Relaxed structures: P212121 BaSiO3(001) on P63mc InN(10-10)

3 cells of BaSiO3(001) on 4 of InN(10-10), with [010] along [0001]; the film is strained by +3.3% and +2.6% in the plane and −2.0% along its normal. The learned potential PET-MAD placed the film on the substrate, for up to three pairs of terminations. DFT then relaxed up to 6 Å on each side of the interface, with the rest of the substrate held and the rest of the film rigid, and the same atoms of each slab alone.

The interface (18 Ba, 64 In, 64 N, 54 O and 18 Si atoms), relaxed in r2SCAN+rVV10:
218
Lattice="0 5.723 0 -14.1617 0 0 0 0 53.76" pbc="T T F"
N -12.393 3.538 6.549
N -8.852 3.538 6.549
N -5.312 3.538 6.549
N -1.771 3.538 6.549
In -12.393 5.551 6.837
In -8.853 5.551 6.837
In -5.313 5.551 6.837
In -1.772 5.551 6.837
In -10.621 2.881 7.48
In -7.081 2.881 7.48
In -3.541 2.881 7.48
In 0 2.881 7.48
N -10.623 0.724 7.563
N -7.083 0.724 7.563
N -3.542 0.724 7.563
N -0.002 0.724 7.563
N -10.622 3.559 9.597
N -7.081 3.559 9.597
N -3.541 3.559 9.597
N -0.001 3.559 9.597
In -10.622 5.714 9.665
In -7.082 5.714 9.665
In -3.542 5.714 9.665
In -0.001 5.714 9.665
N -12.393 0.715 10.625
N -8.852 0.715 10.625
N -5.312 0.715 10.625
N -1.772 0.715 10.625
In -12.392 2.888 10.614
In -8.851 2.888 10.614
In -5.311 2.888 10.614
In -1.771 2.888 10.614
In -12.391 0.011 12.67
In -8.851 0.011 12.67
In -5.311 0.011 12.67
In -1.77 0.011 12.67
N -12.391 3.566 12.67
N -8.851 3.566 12.67
N -5.311 3.566 12.67
N -1.77 3.566 12.67
N -10.621 0.705 13.692
N -7.081 0.705 13.692
N -3.54 0.705 13.692
N 0 0.705 13.692
In -10.621 2.872 13.692
In -7.081 2.872 13.692
In -3.54 2.872 13.692
In 0 2.872 13.692
In -10.621 0.011 15.736
In -7.081 0.011 15.736
In -3.54 0.011 15.736
In 0 0.011 15.736
N -10.621 3.566 15.736
N -7.081 3.566 15.736
N -3.54 3.566 15.736
N 0 3.566 15.736
N -12.391 0.705 16.758
N -8.851 0.705 16.758
N -5.311 0.705 16.758
N -1.77 0.705 16.758
In -12.391 2.872 16.758
In -8.851 2.872 16.758
In -5.311 2.872 16.758
In -1.77 2.872 16.758
In -12.391 0.011 18.802
In -8.851 0.011 18.802
In -5.311 0.011 18.802
In -1.77 0.011 18.802
N -12.391 3.566 18.802
N -8.851 3.566 18.802
N -5.311 3.566 18.802
N -1.77 3.566 18.802
N -10.621 0.705 19.824
N -7.081 0.705 19.824
N -3.54 0.705 19.824
N 0 0.705 19.824
In -10.621 2.872 19.824
In -7.081 2.872 19.824
In -3.54 2.872 19.824
In 0 2.872 19.824
In -10.621 0.011 21.868
In -7.081 0.011 21.868
In -3.54 0.011 21.868
In 0 0.011 21.868
N -10.621 3.566 21.868
N -7.081 3.566 21.868
N -3.54 3.566 21.868
N 0 3.566 21.868
N -12.391 0.705 22.89
N -8.851 0.705 22.89
N -5.311 0.705 22.89
N -1.77 0.705 22.89
In -12.391 2.872 22.89
In -8.851 2.872 22.89
In -5.311 2.872 22.89
In -1.77 2.872 22.89
In -12.388 0.02 24.927
In -8.843 0.017 24.949
In -5.306 0.021 24.943
In -1.781 0.016 24.923
N -12.42 3.577 24.926
N -8.84 3.571 24.918
N -5.279 3.574 24.935
N -1.78 3.567 24.963
N -3.535 0.71 25.95
N -0.004 0.722 25.901
In -10.636 2.861 25.861
In -7.054 2.86 25.888
N -10.623 0.702 25.953
N -7.074 0.698 25.975
In -3.542 2.875 26.012
In -0.006 2.882 25.983
In -0.031 0.039 27.938
N -10.617 3.584 27.898
N -7.078 3.574 27.941
In -10.69 0.015 28.034
In -3.485 0.027 28.007
In -7.026 0.009 28.064
N -14.132 3.58 28.07
N -3.577 3.564 28.109
In -8.861 2.72 28.65
In -12.314 2.777 28.931
N -12.459 0.671 29.04
N -8.862 0.674 29.01
In -5.392 2.763 28.995
In -1.76 2.773 28.993
N -5.251 0.658 29.057
N -1.736 0.654 29.078
O -11.467 3.514 30.793
O -6.179 3.456 30.914
O -1.696 3.546 31.005
Ba -13.848 5.579 31.293
Ba -4.246 5.594 31.423
Ba -9.11 5.701 31.547
O -6.631 1.036 32.17
O -11.384 1.136 32.23
Si -6.761 2.638 32.176
Si -11.655 2.717 32.183
O -1.848 1.09 32.28
Si -2.099 2.672 32.299
O -8.384 3.011 32.412
O -3.722 2.923 32.56
O -13.233 3.005 32.606
O -10.758 3.458 33.367
O -6.088 3.215 33.582
O -1.4 3.322 33.658
Si -9.166 3.35 33.883
Si -4.476 3.295 34.007
Si -13.943 3.31 34.078
O -8.816 4.846 34.334
O -4.187 4.826 34.379
O -13.6 4.789 34.573
Ba -11.357 0.449 34.877
Ba -1.866 0.442 34.903
Ba -6.571 0.468 34.865
O -8.973 2.188 34.966
O -13.647 2.12 35.112
O -4.182 2.171 35.111
O -11.193 4.9 37.14
O -6.473 4.9 37.14
O -1.752 4.9 37.14
Ba -13.468 3.193 37.474
Ba -8.748 3.193 37.474
Ba -4.027 3.193 37.474
O -11.162 1.804 38.006
O -6.442 1.804 38.006
O -1.721 1.804 38.006
Si -10.878 0.245 38.293
Si -6.158 0.245 38.293
Si -1.437 0.245 38.293
O -13.975 0.11 38.667
O -9.255 0.11 38.667
O -4.534 0.11 38.667
O -11.614 5.533 39.725
O -6.894 5.533 39.725
O -2.173 5.533 39.725
Si -13.238 5.401 40.099
Si -8.518 5.401 40.099
Si -3.797 5.401 40.099
O -13.525 3.844 40.392
O -8.804 3.844 40.392
O -4.084 3.844 40.392
Ba -11.11 2.454 40.918
Ba -6.389 2.454 40.918
Ba -1.668 2.454 40.918
O -13.55 0.751 41.248
O -8.83 0.751 41.248
O -4.109 0.751 41.248
O -11.186 3.589 43.226
O -6.466 3.589 43.226
O -1.745 3.589 43.226
Ba -13.71 5.322 43.583
Ba -8.99 5.322 43.583
Ba -4.269 5.322 43.583
O -11.29 0.995 44.196
O -6.569 0.995 44.196
O -1.848 0.995 44.196
Si -11.559 2.577 44.409
Si -6.838 2.577 44.409
Si -2.118 2.577 44.409
O -13.185 2.76 44.711
O -8.464 2.76 44.711
O -3.744 2.76 44.711
O -10.825 3.018 45.836
O -6.104 3.018 45.836
O -1.384 3.018 45.836
Si -13.899 3.072 46.212
Si -9.178 3.072 46.212
Si -4.458 3.072 46.212
O -13.608 4.624 46.524
O -8.887 4.624 46.524
O -4.167 4.624 46.524
Ba -11.348 0.349 46.924
Ba -6.627 0.349 46.924
Ba -1.907 0.349 46.924
O -13.582 1.866 47.197
O -8.861 1.866 47.197
O -4.141 1.866 47.197

The strained slab of P212121 BaSiO3(001) alone (18 Ba, 54 O and 18 Si atoms), relaxed in r2SCAN+rVV10:
90
Lattice="0 5.723 0 -14.1617 0 0 0 0 30.24" pbc="T T F"
O -11.236 3.782 7.107
O -6.515 3.782 7.108
O -1.795 3.782 7.108
Ba -13.701 5.325 7.412
Ba -8.981 5.324 7.412
Ba -4.26 5.324 7.412
O -11.258 1.033 7.806
O -6.538 1.032 7.806
O -1.817 1.033 7.806
Si -11.55 2.588 8.108
Si -6.83 2.587 8.109
Si -2.109 2.587 8.108
O -13.198 2.646 8.482
O -8.477 2.646 8.483
O -3.757 2.646 8.483
O -10.839 2.912 9.604
O -6.118 2.912 9.604
O -1.397 2.911 9.604
Si -13.932 3.089 9.91
Si -9.211 3.089 9.91
Si -4.491 3.089 9.91
O -13.659 4.67 10.124
O -8.938 4.67 10.125
O -4.217 4.67 10.125
Ba -6.637 0.35 10.739
Ba -1.916 0.35 10.739
Ba -11.357 0.35 10.739
O -13.564 2.067 11.088
O -8.844 2.066 11.088
O -4.123 2.066 11.088
O -11.2 4.915 13.066
O -6.48 4.915 13.066
O -1.759 4.915 13.066
Ba -13.475 3.208 13.4
Ba -8.755 3.208 13.4
Ba -4.034 3.208 13.4
O -11.169 1.819 13.932
O -6.449 1.819 13.932
O -1.728 1.819 13.932
Si -10.885 0.26 14.219
Si -6.165 0.26 14.219
Si -1.444 0.26 14.219
O -13.982 0.125 14.593
O -9.262 0.125 14.593
O -4.541 0.125 14.593
O -11.621 5.548 15.651
O -6.901 5.548 15.651
O -2.18 5.548 15.651
Si -13.245 5.416 16.025
Si -8.525 5.416 16.025
Si -3.804 5.416 16.025
O -13.532 3.859 16.318
O -8.811 3.859 16.318
O -4.091 3.859 16.318
Ba -11.117 2.469 16.844
Ba -6.396 2.469 16.844
Ba -1.675 2.469 16.844
O -13.557 0.766 17.174
O -8.837 0.766 17.174
O -4.116 0.766 17.174
O -11.193 3.604 19.152
O -6.473 3.604 19.152
O -1.752 3.604 19.152
Ba -13.717 5.337 19.509
Ba -8.997 5.337 19.509
Ba -4.276 5.337 19.509
O -11.296 1.01 20.122
O -6.576 1.01 20.122
O -1.855 1.01 20.122
Si -11.566 2.592 20.335
Si -6.845 2.592 20.335
Si -2.125 2.592 20.335
O -13.192 2.775 20.637
O -8.471 2.775 20.637
O -3.751 2.775 20.637
O -10.832 3.033 21.762
O -6.112 3.033 21.762
O -1.391 3.033 21.762
Si -13.906 3.087 22.138
Si -9.185 3.087 22.138
Si -4.465 3.087 22.138
O -13.615 4.639 22.45
O -8.894 4.639 22.45
O -4.173 4.639 22.45
Ba -11.355 0.364 22.85
Ba -6.634 0.364 22.85
Ba -1.914 0.364 22.85
O -13.589 1.881 23.123
O -8.868 1.881 23.123
O -4.148 1.881 23.123
